Relaxed surfaces of Mo4Ta8AsSe23 (Cm)

Miller indices refer to the conventional cell with roughly a = 11.8 Å, b = 20.4 Å, c = 6.7 Å, beta = 107.0°. A slab's termination, or an adsorbate's site, needn't be the most stable one. Unless it was free, the lattice is the bulk crystal's, which may come from another functional.

A (001) slab (2 As, 8 Mo, 46 Se and 16 Ta atoms, net moment 1 μB), relaxed in r2SCAN with the first 24 atoms held:
72
Lattice="11.8079 0 0 -5.8851 10.2368 0 0 0 24.7414" pbc="T T F"
Se 1.95 0.038 10.815
Se -0.939 1.709 10.815
Se 4.932 1.686 10.794
Se 7.874 3.358 10.806
Se -0.997 5.116 10.794
Se 4.892 5.187 10.848
Se 2.058 6.826 10.848
Se -1.013 8.5 10.806
Se 4.939 8.536 10.769
Se 2.011 3.476 10.88
Se 7.829 6.83 10.856
Se 2.019 10.191 10.856
Se 9.884 0.01 13.921
Se 1.025 1.771 13.861
Se 3.921 3.459 13.908
Se 1.044 5.123 13.908
Se 6.846 5.112 13.893
Se 1.02 8.483 13.893
Se -4.917 8.574 13.921
Se 6.884 1.652 13.956
Se 9.82 3.418 13.97
Se -1.999 6.791 13.956
As 3.955 6.836 14
Se -1.931 10.217 13.97
Se 2.013 3.48 7.437
Se 1.957 0.044 7.493
Se -0.937 1.719 7.493
Se 4.945 1.686 7.547
Se 7.871 3.358 7.529
Se -1.003 5.127 7.547
Se 4.903 5.169 7.479
Se 2.038 6.827 7.479
Se 7.83 6.824 7.471
Se -1.012 8.497 7.529
Se 2.013 10.189 7.471
As 4.941 8.539 7.59
Mo 0 -0.001 9.149
Ta 8.936 1.582 9.162
Ta 2.9 1.821 9.162
Ta 0.134 3.422 9.162
Ta 5.829 3.532 9.175
Mo 2.973 5.139 9.167
Ta 8.758 5.137 9.173
Ta 0.157 6.814 9.175
Mo 5.904 6.83 9.164
Ta -3.082 8.535 9.162
Mo 2.979 8.523 9.164
Ta 0.089 10.153 9.173
Ta 1.91 0.118 15.585
Ta -0.85 1.715 15.585
Ta 4.84 1.821 15.597
Mo 1.984 3.43 15.58
Ta 7.774 3.43 15.591
Ta -0.833 5.104 15.597
Mo 4.915 5.131 15.575
Mo 1.999 6.818 15.575
Ta 7.735 6.829 15.585
Ta -0.901 8.449 15.591
Mo 4.933 8.527 15.564
Ta 2.065 10.11 15.585
Se 9.886 0.001 17.243
Se 6.886 1.647 17.227
Se 9.818 3.411 17.217
Se -2.004 6.791 17.227
Se 3.956 6.838 17.201
Se -4.926 8.571 17.243
Se -1.936 10.211 17.217
Se 1.028 1.776 17.31
Se 3.909 3.475 17.27
Se 1.065 5.121 17.27
Se 6.84 5.121 17.276
Se 1.031 8.482 17.276

A (001) slab (2 As, 8 Mo, 46 Se and 16 Ta atoms, net moment 1 μB), relaxed in r2SCAN with the first 36 atoms held:
72
Lattice="11.8079 0 0 -5.8851 10.2368 0 0 0 24.7414" pbc="T T F"
Se 1.957 0.044 6.243
Se -0.937 1.719 6.243
Se 2.013 3.48 6.187
Se 4.903 5.169 6.229
Se 2.038 6.827 6.229
Se 7.83 6.824 6.221
Se 2.013 10.189 6.221
Se 4.945 1.686 6.297
Se 7.871 3.358 6.279
Se -1.003 5.127 6.297
Se -1.012 8.497 6.279
As 4.941 8.539 6.34
Mo 0 -0.001 7.899
Ta 8.936 1.582 7.912
Ta 2.9 1.821 7.912
Ta 0.134 3.422 7.912
Ta 5.829 3.532 7.925
Mo 2.973 5.139 7.917
Ta 8.758 5.137 7.923
Ta 0.157 6.814 7.925
Mo 5.904 6.83 7.914
Ta -3.082 8.535 7.912
Mo 2.979 8.523 7.914
Ta 0.089 10.153 7.923
Se 4.932 1.686 9.544
Se -0.997 5.116 9.544
Se 4.939 8.536 9.519
Se 1.95 0.038 9.565
Se -0.939 1.709 9.565
Se 7.874 3.358 9.556
Se 2.011 3.476 9.63
Se 4.892 5.187 9.598
Se 2.058 6.826 9.598
Se 7.829 6.83 9.606
Se -1.013 8.5 9.556
Se 2.019 10.191 9.606
Se 1.02 1.763 12.848
Se 9.884 0.002 12.908
Se 6.879 1.637 12.944
Se 3.915 3.456 12.889
Se 1.045 5.117 12.889
Se 6.839 5.107 12.883
Se -2.009 6.78 12.944
Se 1.019 8.474 12.883
Se -4.925 8.57 12.908
Se 9.813 3.407 12.959
As 3.951 6.828 12.962
Se -1.937 10.205 12.959
Ta 1.906 0.111 14.573
Ta -0.854 1.708 14.573
Ta 4.831 1.815 14.58
Mo 1.98 3.422 14.564
Ta 7.767 3.42 14.576
Ta -0.834 5.093 14.58
Mo 4.905 5.131 14.56
Mo 2.004 6.81 14.56
Ta 7.725 6.826 14.572
Ta -0.906 8.438 14.576
Mo 4.923 8.509 14.552
Ta 2.067 10.1 14.572
Se 6.879 1.637 16.211
Se 9.812 3.404 16.202
Se -2.01 6.779 16.211
Se 3.951 6.829 16.191
Se 6.875 8.565 16.23
Se -1.939 10.203 16.202
Se 3.999 10.229 16.23
Se 1.024 1.77 16.296
Se 3.904 3.47 16.253
Se 1.062 5.114 16.253
Se 6.832 5.111 16.259
Se 1.026 8.471 16.259

A (001) slab with H added as an adsorbate (2 As, 1 H, 8 Mo, 46 Se and 16 Ta atoms), relaxed in r2SCAN with the first 36 atoms held:
73
Lattice="11.8079 0 0 -5.8851 10.2368 0 0 0 24.7414" pbc="T T F"
Se 9.886 0.001 6.248
Se 1.028 1.776 6.181
Se 3.909 3.475 6.221
Se 1.065 5.121 6.221
Se 6.84 5.121 6.215
Se 1.031 8.482 6.215
Se -4.926 8.571 6.248
Se 6.886 1.647 6.264
Se 9.818 3.411 6.275
Se -2.004 6.791 6.264
Se 3.956 6.838 6.291
Se -1.936 10.211 6.275
Ta 1.91 0.118 7.906
Ta -0.85 1.715 7.906
Ta 4.84 1.821 7.894
Mo 1.984 3.43 7.911
Ta 7.774 3.43 7.9
Ta -0.833 5.104 7.894
Mo 4.915 5.131 7.916
Mo 1.999 6.818 7.916
Ta 7.735 6.829 7.907
Ta -0.901 8.449 7.9
Mo 4.933 8.527 7.927
Ta 2.065 10.11 7.907
Se 6.884 1.652 9.536
Se 9.82 3.418 9.521
Se -1.999 6.791 9.536
As 3.955 6.836 9.491
Se -1.931 10.217 9.521
Se 9.884 0.01 9.571
Se 1.025 1.771 9.63
Se 3.921 3.459 9.583
Se 1.044 5.123 9.583
Se 6.846 5.112 9.598
Se 1.02 8.483 9.598
Se -4.917 8.574 9.571
Se 2.011 3.476 12.843
Se 4.891 5.162 12.848
Se 2.037 6.813 12.848
Se 1.961 0.037 12.886
Se -0.945 1.718 12.886
Se 4.932 1.684 12.942
Se 7.868 3.353 12.915
Se -0.998 5.115 12.942
Se 7.838 6.819 12.864
Se -1.015 8.492 12.915
Se 2.005 10.194 12.864
Se 4.937 8.533 12.959
Mo 0.027 0.047 14.541
Ta 8.933 1.588 14.548
Mo 2.978 5.147 14.546
Mo 5.917 6.778 14.537
Ta -3.075 8.536 14.548
Mo 2.927 8.507 14.537
Ta 2.884 1.809 14.557
Ta 0.131 3.402 14.557
Ta 5.829 3.54 14.55
Ta 8.754 5.122 14.553
Ta 0.164 6.817 14.55
Ta 0.078 10.142 14.553
As 4.938 8.535 16.02
Se 1.942 0.032 16.221
Se -0.94 1.699 16.221
Se 4.937 1.685 16.173
Se 7.87 3.346 16.195
Se -1 5.12 16.173
Se 4.901 5.172 16.247
Se 2.042 6.827 16.247
Se 7.817 6.822 16.236
Se -1.022 8.49 16.195
Se 2.018 10.176 16.236
Se 2.015 3.483 16.274
H 4.929 8.519 17.523
